Relaxed structures from a DFT study of an O vacancy near the interface of amorphous Al2O3 on amorphous InGa3Zn2O8

They can include metastable forms and reference structures, such as a clean host or a free molecule. Learned potentials proposed many of the starting structures, and made any amorphous part.

A periodic cell (Al52Ga30In10O157Zn20, charge +1, net moment 1 μB), relaxed in r2SCAN:
269
Lattice="11 0 0 0 11 0 0 0 25.3497" pbc="T T T"
Ga 8.357 3.899 0.23
O 7.849 9.374 0.236
O 0.265 9.901 0.282
In 2.505 3.903 0.432
Zn 7.514 0.317 0.723
Zn 3.588 0.681 0.676
O 5.615 7.19 0.768
Ga 9.569 9.089 0.934
Ga 5.531 5.223 0.97
Ga 3.42 7.336 1.005
O 5.772 3.179 1.218
O 3.674 5.468 1.164
O 8.931 5.457 1.181
O 1.498 7.722 1.2
In 10.964 6.185 1.251
O 8.979 2.818 1.612
O 0.355 0.989 1.745
O 2.975 2.292 1.682
Zn 10.922 2.872 1.676
O 3.287 10.112 1.737
Zn 1.439 9.698 1.887
O 6.251 0.342 2.219
O 8.961 10.546 2.162
O 0.771 4.459 2.337
O 9.851 7.795 2.339
Ga 6.026 2.095 2.64
O 5.994 5.489 2.815
Zn 8.291 6.413 2.782
O 3.912 7.824 2.784
Ga 10.287 0.388 3.132
O 7.241 7.995 3.149
Zn 8.679 3.702 3.256
Ga 5.602 7.27 3.313
Ga 2.807 2.011 3.46
Ga 3.855 9.863 3.454
In 7.276 10.008 3.51
O 0.367 9.835 3.585
O 4.631 2.542 3.891
O 7.286 2.467 3.936
Zn 4.764 4.576 3.933
O 0.927 6.706 3.896
Ga 10.703 8.076 3.967
O 2.88 0.349 4.146
Ga 1.242 4.798 4.092
O 10.014 1.829 4.29
O 8.712 5.243 4.323
Zn 2.781 7.12 4.325
O 5.399 9.783 4.455
O 1.74 2.928 4.607
O 3.085 5.193 4.694
O 2.923 8.902 5.038
O 8.617 10.679 5
Zn 1.578 10.339 5.081
Ga 8.302 1.533 5.197
O 5.119 7.208 5.152
Ga 5.42 2.447 5.605
O 5.88 4.239 5.672
O 10.102 8.066 5.677
Zn 10.732 2.863 5.868
O 0.513 4.679 5.851
Ga 4.569 8.832 5.981
O 6.624 1.169 6.117
In 7.827 4.956 6.229
Zn 4.823 5.87 6.436
O 8.771 2.839 6.51
In 2.44 3.892 6.546
Zn 10.772 6.345 6.598
O 0.71 10.359 6.748
O 3.983 2.367 6.801
In 9.15 9.607 6.76
O 4.463 10.439 7.047
O 7.116 9.222 7.282
Ga 6.251 10.823 7.331
O 1.413 7.05 7.413
O 0.988 2.424 7.481
O 9.22 5.731 7.488
Zn 1.83 0.658 7.591
O 6.358 6.014 7.652
Ga 0.928 8.747 7.723
O 3.672 5.073 7.772
O 4.274 8.018 7.789
O 9.039 0.281 8.17
O 10.202 8.787 8.45
Ga 4.464 1.914 8.526
In 8.075 2.181 8.484
O 6.14 1.122 8.711
Zn 2.906 6.689 8.706
Ga 3.909 9.707 8.741
In 6.247 7.819 8.794
Ga 5.514 4.837 8.945
O 3.147 0.753 9.044
O 2.094 9.423 8.95
O 7.186 3.978 9.061
Zn 8.85 5.088 9.246
Ga 0.42 2.649 9.254
O 9.701 3.174 9.558
O 4.591 3.311 9.697
O 5.488 9.644 9.725
O 1.678 3.851 9.894
Ga 9.599 7.874 9.907
Ga 9.622 10.962 9.915
O 4.916 6.303 9.966
O 7.86 7.338 9.988
O 0.293 0.917 10.07
Zn 1.834 10.825 10.336
O 10.119 6.181 10.381
Zn 6.292 0.214 10.589
O 8.179 0.988 10.612
O 2.107 6.887 10.605
Ga 3.194 3.33 10.892
O 9.879 9.448 10.999
In 0.794 5.322 11.192
O 3.007 9.758 11.354
In 9.12 2.592 11.684
Zn 7.918 6.332 11.732
Ga 4.514 6.377 11.768
Ga 2.204 8.217 11.891
O 5.232 1.024 12.05
O 0.052 3.384 12.093
O 8.247 4.473 12.133
O 3.539 4.736 12.056
O 6.147 6.903 12.408
Zn 3.817 10.892 12.666
O 10.184 0.978 12.839
Ga 0.902 1.584 12.756
Ga 9.88 9.132 12.867
O 3.552 7.486 12.96
O 8.535 7.861 12.98
O 0.66 8.345 13.008
O 0.599 5.635 13.261
O 1.977 0.162 13.369
Ga 6.14 1.898 13.37
Ga 6.77 8.247 13.538
O 7.983 2.127 13.61
O 5.975 3.711 13.613
O 6.498 10.049 13.73
Zn 4.098 4.146 13.772
Al 7.824 4.101 13.814
Al 0.18 4.059 13.909
O 1.418 2.762 14.011
Al 0.694 7.054 14.261
O 9.703 10.01 14.476
Ga 9.406 0.927 14.607
O 9.529 4.003 14.585
O 7.508 5.617 14.774
Al 3.764 7.521 14.809
O 4.218 5.72 15.009
O 3.4 9.385 14.984
Al 1.992 10.524 15.041
O 5.492 1.377 15.082
O 5.784 7.631 15.075
O 2.109 6.826 15.216
O 10.356 7.276 15.349
Al 6.462 10.864 15.276
O 3.318 3.448 15.511
Al 5.893 5.803 15.607
Al 8.786 6.498 15.721
Al 1.54 2.526 15.8
O 0.86 4.316 15.772
Al 2.559 5.161 15.833
O 8.042 0.39 15.898
O 10.559 1.912 15.858
O 2.332 0.955 16.001
Al 9.984 8.991 15.982
O 0.732 9.669 15.989
O 8.286 8.217 16.078
Al 4.819 2.709 16.16
Al 9.812 3.551 16.375
O 5.858 4.131 16.451
O 5.763 9.822 16.483
Al 6.62 8.234 16.725
Al 4.088 9.413 16.66
O 9.025 5.184 16.919
O 4.037 7.693 16.921
O 8.136 2.873 16.961
O 6.709 6.387 17.169
Al 7.358 4.431 17.365
Al 8.022 1.211 17.479
O 2.631 5.329 17.578
O 2.97 10.219 17.633
O 4.388 1.958 17.653
O 1.635 2.596 17.729
Al 1.221 9.653 17.725
Al 2.766 1.041 17.902
O 10.255 9.147 18.043
Al 2.926 7.007 18.118
O 10.411 3.487 18.167
O 1.466 7.987 18.205
O 6.6 0.622 18.328
Al 1.284 4.354 18.353
O 0.99 0.237 18.547
O 9.443 0.83 18.461
Al 0.008 1.819 18.51
O 6.915 8.559 18.451
O 0.205 5.747 18.575
Al 9.544 5.08 18.94
Al 7.324 6.855 18.924
Al 10.835 7.456 18.934
O 7.591 4.801 19.079
O 9.076 6.893 19.052
Al 5.213 1.576 19.215
Al 9.536 10.26 19.324
Al 6.452 10.076 19.388
O 3.472 0.96 19.662
O 3.541 6.811 19.742
O 4.801 9.368 19.651
O 6.045 2.929 20.13
O 1.977 4.252 20.06
O 6.041 6.458 20.088
O 0.567 1.918 20.22
O 8.045 10.091 20.217
Al 1.08 0.167 20.457
Al 6.224 4.718 20.532
O 5.788 0.48 20.624
Al 4.986 7.848 20.634
O 2.195 9.757 20.584
O 9.862 4.721 20.662
O 0.264 7.522 20.656
O 10.534 10.333 20.743
Al 3.87 10.497 20.674
Al 3.025 5.515 20.807
Al 1.387 3.042 21.244
O 4.449 4.624 21.393
Al 6.647 1.833 21.489
Al 0.113 5.853 21.523
Al 1.808 8.166 21.526
O 6.33 8.6 21.609
O 1.87 6.26 21.907
O 3.67 8.182 21.884
Al 7.692 9.582 21.887
O 8.33 2.354 21.978
O 7.265 4.892 22.036
Al 8.955 4.224 22.144
O 1.09 0.423 22.255
O 2.766 2.462 22.253
O 0.478 3.986 22.388
O 3.996 10.935 22.486
Al 10.71 10.19 22.575
Al 4.205 3.413 22.672
O 9.182 9.067 22.71
O 9.854 6.052 22.758
O 7.182 0.107 22.851
O 5.697 2.474 22.85
Al 2.561 0.832 23.041
O 0.898 8.841 23.032
Al 8.518 1.361 23.467
Al 6.648 5.768 23.459
O 5.072 6.388 23.47
Al 4.276 7.907 23.49
Al 5.454 10.8 23.533
Al 9.312 7.486 23.551
O 10.027 0.483 23.868
O 9.314 3.788 23.947
Al 0.081 3.978 24.07
O 7.647 7.117 24.054
O 5.445 9.139 24.155
O 4.093 3.491 24.435
O 2.945 8.018 24.644
O 2.147 0.553 24.695
Al 5.752 2.601 24.776
O 6.685 4.577 24.841
Al 1.115 8.393 24.781
O 5.174 0.863 24.912
O 7.578 1.917 24.877
O 0.959 5.175 25.006
O 10.328 7.707 24.995
O 0.557 2.604 25.077
Al 6.638 8.194 25.082
Al 0.436 0.756 25.222

A periodic cell (Al52Ga30In10O157Zn20, charge +2), relaxed in r2SCAN:
269
Lattice="11 0 0 0 11 0 0 0 25.3497" pbc="T T T"
Ga 8.324 3.851 0.207
O 7.778 9.371 0.256
O 0.237 9.884 0.277
In 2.492 3.891 0.418
Zn 7.328 0.294 0.707
Zn 3.563 0.683 0.692
O 5.581 7.162 0.775
Ga 9.521 9.11 0.912
Ga 5.509 5.216 1.027
Ga 3.406 7.31 1.042
O 5.736 3.191 1.237
O 3.643 5.442 1.194
O 8.867 5.418 1.212
In 10.905 6.177 1.234
O 1.468 7.703 1.224
O 9.001 2.798 1.586
Zn 10.943 2.872 1.644
O 0.344 0.984 1.715
O 2.941 2.293 1.711
O 3.265 10.147 1.82
Zn 1.428 9.674 1.865
O 8.919 10.531 2.181
O 6.214 0.399 2.325
O 9.797 7.803 2.311
O 0.693 4.483 2.376
Ga 6.006 2.173 2.703
Zn 8.218 6.462 2.744
O 3.88 7.795 2.847
O 5.936 5.508 2.897
Ga 10.256 0.412 3.082
Zn 8.705 3.807 3.152
O 7.183 7.997 3.236
Ga 2.787 2.04 3.493
Ga 5.55 7.277 3.471
Ga 3.84 9.897 3.527
In 7.256 10.016 3.543
O 0.344 9.856 3.563
O 4.593 2.639 3.949
O 7.299 2.639 3.925
Ga 10.635 8.112 3.928
O 0.847 6.729 3.976
Zn 4.703 4.673 4.065
Ga 1.152 4.815 4.127
O 2.93 0.412 4.273
O 10.014 1.815 4.286
O 8.719 5.306 4.29
Zn 2.699 7.138 4.378
O 5.386 9.699 4.524
O 1.691 2.943 4.639
O 2.998 5.216 4.813
Zn 1.516 10.337 5.036
O 8.55 10.741 5.046
Ga 8.267 1.605 5.126
O 2.901 8.922 5.059
O 5.063 7.118 5.324
O 10.024 8.179 5.63
Ga 5.319 2.517 5.676
Zn 10.812 2.774 5.856
O 5.815 4.288 5.852
O 0.422 4.697 5.887
O 6.523 1.192 5.961
Ga 4.508 8.791 6.037
In 7.875 4.952 6.161
O 8.763 2.852 6.491
Zn 10.774 6.49 6.509
In 2.345 4.004 6.604
Zn 4.804 5.86 6.783
In 9.139 9.674 6.78
O 1.014 10.582 6.825
O 3.913 2.363 6.932
O 4.384 10.455 7.082
O 1.398 7.318 7.233
Ga 6.187 10.897 7.203
Zn 2.429 0.842 7.26
O 7.109 9.328 7.291
O 9.231 5.819 7.423
O 1.142 2.408 7.483
O 6.457 5.985 7.824
Ga 0.994 9.004 7.758
O 4.35 8.031 7.885
O 3.348 5.216 8.013
O 9.337 0.31 8.19
O 10.258 8.826 8.418
In 8.306 2.141 8.465
O 6.268 1.18 8.613
Ga 4.584 1.98 8.688
Zn 2.681 7.039 8.658
In 6.358 7.924 8.786
Ga 3.973 9.783 8.86
Zn 9.316 5 9.118
O 2.187 9.33 9.141
O 3.317 0.745 9.16
Ga 0.704 2.559 9.284
Ga 6.148 4.867 9.273
O 7.648 3.924 9.376
O 9.989 3.118 9.478
O 4.871 3.496 9.596
O 5.584 9.677 9.775
O 1.793 3.906 9.933
Ga 9.689 7.922 9.893
Ga 9.844 0.02 9.976
Ga 3.487 4.673 9.991
O 7.93 7.465 10.011
O 4.968 6.073 10.122
O 0.53 0.957 10.347
O 10.222 6.225 10.374
Zn 6.478 0.273 10.492
O 8.318 1.036 10.508
O 2.159 6.83 10.601
Zn 2.091 10.847 10.56
O 10.02 9.47 11.001
In 0.822 5.251 11.272
O 3.256 9.677 11.491
In 9.055 2.695 11.624
Zn 8.071 6.407 11.712
O 3.543 4.802 11.935
Ga 2.287 8.175 11.922
O 5.398 0.951 11.956
Ga 4.659 6.325 11.981
O 10.979 3.386 12.093
O 8.236 4.553 12.146
O 6.279 6.963 12.395
Zn 4.654 10.23 12.637
Ga 0.709 1.477 12.723
O 9.957 0.988 12.785
Ga 9.999 9.185 12.874
O 3.624 7.477 13.016
O 8.629 7.916 12.977
O 0.706 8.261 12.991
O 1.595 10.971 13.227
Ga 6.074 1.978 13.286
O 0.609 5.583 13.301
O 5.88 3.784 13.534
O 7.898 2.216 13.597
Zn 3.945 4.073 13.649
Ga 6.9 8.161 13.659
O 6.301 9.95 13.708
Al 7.787 4.119 13.805
O 1.365 2.667 13.933
Al 0.147 4.001 13.913
Al 0.67 7.015 14.286
O 9.675 10.015 14.484
Ga 9.326 0.935 14.582
O 9.493 4.014 14.589
O 7.473 5.623 14.765
Al 3.737 7.486 14.863
O 3.368 9.367 14.938
Al 1.916 10.482 14.894
O 5.428 1.381 14.99
O 4.184 5.671 14.975
O 5.758 7.588 15.082
O 2.083 6.788 15.234
Al 6.363 10.878 15.249
O 3.273 3.4 15.434
O 10.322 7.244 15.362
Al 5.851 5.75 15.599
Al 1.506 2.456 15.736
O 0.846 4.249 15.731
Al 8.758 6.461 15.737
O 7.951 0.385 15.837
O 10.498 1.885 15.813
Al 2.533 5.107 15.805
O 2.291 0.883 15.914
O 0.721 9.604 15.944
O 8.218 8.198 16.003
Al 9.962 8.968 15.976
Al 4.772 2.684 16.107
Al 9.768 3.516 16.366
O 5.832 4.087 16.422
O 5.715 9.804 16.45
Al 4.031 9.416 16.616
Al 6.567 8.204 16.72
O 8.983 5.146 16.925
O 3.994 7.684 16.884
O 8.1 2.839 16.96
O 6.668 6.35 17.167
Al 7.315 4.392 17.372
Al 7.979 1.172 17.452
O 2.608 5.286 17.55
O 4.36 1.919 17.601
O 2.945 10.197 17.632
O 1.606 2.539 17.678
Al 1.202 9.626 17.676
Al 2.736 1.006 17.865
O 10.207 9.113 17.995
O 10.393 3.449 18.145
Al 2.891 6.974 18.093
O 1.434 7.963 18.184
O 6.562 0.588 18.307
Al 1.257 4.31 18.327
O 9.408 0.785 18.42
O 6.887 8.535 18.431
O 0.95 0.192 18.524
Al 10.979 1.775 18.487
O 0.18 5.71 18.553
Al 9.515 5.05 18.926
Al 7.292 6.826 18.918
Al 10.812 7.423 18.911
O 9.048 6.865 19.025
O 7.556 4.774 19.081
Al 5.178 1.554 19.186
Al 9.505 10.222 19.3
Al 6.421 10.05 19.378
O 3.448 0.942 19.631
O 3.509 6.782 19.718
O 4.777 9.34 19.653
O 1.954 4.213 20.032
O 6.004 2.906 20.116
O 6.011 6.439 20.086
O 0.541 1.882 20.196
O 8.015 10.062 20.204
Al 1.05 0.131 20.439
Al 6.189 4.697 20.532
O 5.756 0.458 20.609
O 0.234 7.499 20.635
Al 4.955 7.825 20.638
O 2.178 9.738 20.584
O 9.828 4.697 20.651
O 10.504 10.297 20.723
Al 3.851 10.488 20.66
Al 2.993 5.486 20.784
Al 1.357 3.012 21.223
O 4.415 4.601 21.39
Al 6.609 1.813 21.478
Al 0.081 5.83 21.506
Al 1.78 8.139 21.512
O 6.299 8.575 21.616
O 1.838 6.231 21.884
O 3.636 8.143 21.885
Al 7.661 9.56 21.879
O 8.292 2.331 21.976
O 7.23 4.867 22.038
Al 8.92 4.198 22.134
O 1.053 0.394 22.247
O 2.731 2.432 22.239
O 0.456 3.965 22.369
O 3.973 10.92 22.484
Al 10.679 10.16 22.561
Al 4.169 3.381 22.66
O 9.151 9.047 22.707
O 5.659 2.438 22.849
O 9.83 6.031 22.75
O 7.152 0.081 22.855
Al 2.527 0.804 23.029
O 0.869 8.81 23.027
Al 8.483 1.335 23.467
Al 6.614 5.742 23.465
O 5.041 6.367 23.481
Al 9.281 7.462 23.541
Al 4.234 7.88 23.496
Al 5.425 10.779 23.535
O 9.999 0.463 23.863
O 9.295 3.769 23.937
Al 0.063 3.963 24.05
O 7.62 7.093 24.063
O 5.4 9.119 24.161
O 4.059 3.449 24.429
O 2.139 0.523 24.695
O 2.917 7.995 24.673
Al 5.728 2.605 24.777
O 6.649 4.548 24.845
Al 1.087 8.368 24.779
O 7.547 1.916 24.879
O 5.194 0.829 24.956
O 0.922 5.156 25.017
O 10.29 7.692 24.994
O 0.564 2.589 25.05
Al 6.593 8.165 25.077
Al 0.416 0.74 25.197

A periodic cell (Al52Ga30In10O157Zn20, charge +2), relaxed in r2SCAN:
269
Lattice="11 0 0 0 11 0 0 0 25.3497" pbc="T T T"
Ga 8.333 3.809 0.191
O 7.796 9.37 0.218
O 0.248 9.872 0.286
In 2.471 3.825 0.423
Zn 3.573 0.69 0.724
Zn 7.336 0.269 0.759
O 5.801 7.098 0.896
Ga 9.516 9.105 0.912
Ga 5.531 5.115 0.965
Ga 3.208 7.195 1.002
O 3.67 5.403 1.075
O 5.72 3.101 1.207
O 8.837 5.402 1.155
In 10.843 6.139 1.19
O 1.384 7.687 1.197
O 9.007 2.777 1.575
O 0.322 0.972 1.705
Zn 10.948 2.858 1.679
O 2.925 2.273 1.772
Zn 1.464 9.654 1.874
O 3.216 10.35 2.077
O 8.908 10.515 2.187
O 9.771 7.775 2.281
O 6.194 0.356 2.378
O 0.686 4.494 2.357
Ga 5.982 2.151 2.721
Zn 8.197 6.443 2.723
O 3.823 7.754 2.673
O 5.997 5.382 2.796
Ga 5.553 7.22 2.987
Ga 10.25 0.4 3.088
Zn 8.7 3.763 3.156
O 7.162 8.012 3.228
O 0.341 9.831 3.536
Ga 2.801 2.06 3.567
In 7.276 10.001 3.615
Ga 3.868 10.119 3.741
O 7.302 2.593 3.921
Ga 10.606 8.078 3.901
O 4.607 2.627 3.983
O 0.883 6.761 3.957
Ga 1.142 4.842 4.118
Zn 4.79 4.784 4.14
O 8.762 5.301 4.23
O 10.019 1.824 4.261
Zn 2.785 7.118 4.294
O 2.894 0.524 4.62
O 1.637 2.956 4.624
O 2.985 5.179 4.734
O 5.424 9.853 4.727
O 5.059 6.97 4.998
O 2.999 8.925 5.003
Ga 8.288 1.595 5.138
Zn 1.427 10.13 5.072
O 8.606 10.743 5.063
O 9.987 8.209 5.586
Ga 5.402 2.55 5.691
Zn 10.882 2.765 5.848
O 5.904 4.308 5.8
O 0.443 4.725 5.889
Ga 4.655 8.576 5.892
O 6.555 1.19 6.023
In 7.951 5.023 6.124
O 8.809 2.886 6.449
Zn 10.891 6.585 6.491
In 2.38 4.039 6.577
Zn 2.675 0.818 6.778
Zn 4.941 5.899 6.754
In 9.169 9.686 6.835
O 1.101 10.608 6.841
O 4.003 2.417 6.965
O 1.512 7.427 7.095
O 9.319 5.92 7.342
O 7.116 9.414 7.348
Ga 6.089 10.926 7.285
O 1.287 2.364 7.438
O 4.274 10.672 7.523
O 4.609 7.876 7.586
O 6.635 5.927 7.753
Ga 1.123 9.067 7.825
O 3.427 5.235 7.914
O 9.412 0.326 8.254
In 8.399 2.168 8.391
O 10.359 8.809 8.371
Zn 2.875 7.175 8.482
O 6.341 1.299 8.642
Ga 4.609 2.061 8.747
In 6.387 7.942 8.784
Zn 9.55 5.075 8.975
Ga 0.828 2.502 9.236
O 2.378 9.103 9.151
O 10.126 3.199 9.279
Ga 6.297 4.944 9.289
Ga 3.846 10.153 9.386
O 4.957 3.66 9.543
O 7.8 3.959 9.492
O 3.537 1.01 9.81
Ga 3.486 4.756 9.874
O 8.036 7.49 9.941
Ga 9.792 7.971 9.888
O 5.724 9.752 9.936
O 1.876 3.797 10.038
Ga 9.914 0.116 10.059
O 5.359 6.341 10.073
O 10.485 6.294 10.21
O 2.703 6.463 10.352
Zn 6.597 0.491 10.469
O 0.519 1.086 10.484
O 8.415 1.209 10.547
O 9.975 9.509 10.979
In 1.027 5.369 11.196
In 8.857 3.147 11.282
O 3.646 9.762 11.398
Ga 4.372 6.622 11.712
Zn 7.806 6.677 11.684
Zn 3.559 0.694 11.835
O 3.782 4.85 11.897
O 5.467 1.117 11.959
Zn 5.506 9.42 11.974
O 10.741 3.392 12.084
O 8.11 4.854 12.178
O 6.026 7.515 12.338
Ga 0.513 1.573 12.365
Ga 2.364 9.098 12.533
O 10.142 0.484 12.874
Ga 9.947 9.437 12.903
O 3.406 7.612 13.016
O 8.651 7.995 12.979
O 0.675 8.471 13.079
O 0.625 5.608 13.197
O 2.06 10.913 13.167
Ga 6.25 1.967 13.359
O 8.095 2.271 13.461
Zn 4.134 4.19 13.592
O 6.013 3.75 13.679
O 6.478 9.986 13.691
O 1.252 2.538 13.761
Al 0.106 4.012 13.824
Al 7.813 4.207 13.796
Ga 7.044 8.19 13.877
Al 0.686 7.053 14.203
Ga 9.354 0.88 14.589
O 9.484 4.194 14.618
O 9.557 9.962 14.662
O 7.435 5.701 14.765
Al 3.72 7.492 14.852
O 5.443 1.379 14.981
O 4.192 5.702 14.959
O 3.369 9.334 15.011
Al 2.006 10.505 14.974
O 5.743 7.604 15.129
O 2.067 6.784 15.207
Al 6.351 10.866 15.233
O 3.283 3.398 15.311
O 10.369 7.222 15.351
Al 1.486 2.469 15.601
O 0.886 4.23 15.571
Al 5.833 5.776 15.644
O 10.474 1.941 15.747
Al 2.532 5.098 15.733
Al 8.832 6.391 15.671
O 7.901 0.478 15.816
O 2.306 0.942 15.892
O 0.748 9.639 15.944
O 8.208 8.104 15.99
Al 9.988 8.915 16.022
Al 4.763 2.7 16.061
Al 9.719 3.526 16.36
O 5.798 4.11 16.449
O 5.743 9.788 16.463
Al 4.066 9.378 16.673
Al 6.581 8.174 16.76
O 3.995 7.655 16.923
O 8.072 2.871 16.972
O 8.96 5.161 16.954
O 6.617 6.336 17.235
Al 7.955 1.196 17.441
Al 7.278 4.42 17.401
O 2.583 5.261 17.494
O 4.355 1.947 17.574
O 1.588 2.552 17.642
O 2.952 10.235 17.599
Al 1.224 9.629 17.674
Al 2.735 1.048 17.838
O 10.2 9.095 17.984
O 10.387 3.452 18.118
Al 2.869 6.934 18.083
O 1.435 7.963 18.183
O 6.553 0.597 18.313
Al 1.268 4.296 18.324
O 9.406 0.79 18.383
O 0.947 0.192 18.511
Al 10.983 1.78 18.466
O 6.914 8.534 18.457
O 0.189 5.701 18.557
Al 9.517 5.043 18.929
Al 10.815 7.414 18.92
Al 7.297 6.816 18.953
O 7.551 4.771 19.112
O 9.054 6.855 19.061
Al 5.168 1.566 19.163
Al 9.504 10.233 19.279
Al 6.419 10.054 19.382
O 3.44 0.956 19.609
O 4.765 9.335 19.624
O 3.5 6.755 19.707
O 1.975 4.197 20.025
O 5.991 2.897 20.122
O 6.009 6.436 20.119
O 0.544 1.879 20.179
O 8.019 10.096 20.2
Al 1.063 0.127 20.424
Al 6.188 4.686 20.542
O 5.724 0.447 20.599
O 9.838 4.663 20.648
O 0.246 7.484 20.638
Al 4.943 7.825 20.621
O 2.198 9.734 20.58
Al 3.869 10.508 20.643
O 10.515 10.291 20.697
Al 2.999 5.473 20.796
Al 1.373 2.992 21.213
O 4.42 4.599 21.426
Al 6.598 1.787 21.475
Al 0.09 5.803 21.506
Al 1.787 8.127 21.506
O 6.282 8.603 21.594
O 1.84 6.215 21.89
O 3.644 8.093 21.892
Al 7.663 9.559 21.863
O 8.283 2.3 21.97
O 7.23 4.845 22.04
Al 8.918 4.166 22.124
O 1.06 0.388 22.236
O 2.743 2.397 22.226
O 0.482 3.95 22.361
Al 10.68 10.158 22.537
O 3.977 10.882 22.488
Al 4.169 3.349 22.669
O 9.835 6.005 22.742
O 9.155 9.034 22.67
O 7.142 0.056 22.848
O 5.656 2.405 22.851
Al 2.534 0.775 23.036
O 0.868 8.812 23.009
Al 8.481 1.304 23.465
Al 6.616 5.711 23.47
Al 9.279 7.449 23.503
Al 4.223 7.847 23.513
Al 5.426 10.719 23.542
O 5.045 6.345 23.597
O 10.007 0.443 23.851
O 9.308 3.725 23.918
Al 0.074 3.942 24.039
O 7.622 7.075 24.017
O 5.396 9.064 24.19
O 4.045 3.376 24.436
O 2.155 0.496 24.711
O 2.88 7.981 24.666
Al 5.728 2.531 24.769
O 6.655 4.485 24.817
Al 1.038 8.37 24.756
O 7.549 1.867 24.881
O 5.189 0.766 24.962
O 0.589 2.575 25.047
O 0.927 5.141 25.004
O 10.269 7.693 24.959
Al 6.632 8.129 25.081
Al 0.421 0.724 25.204
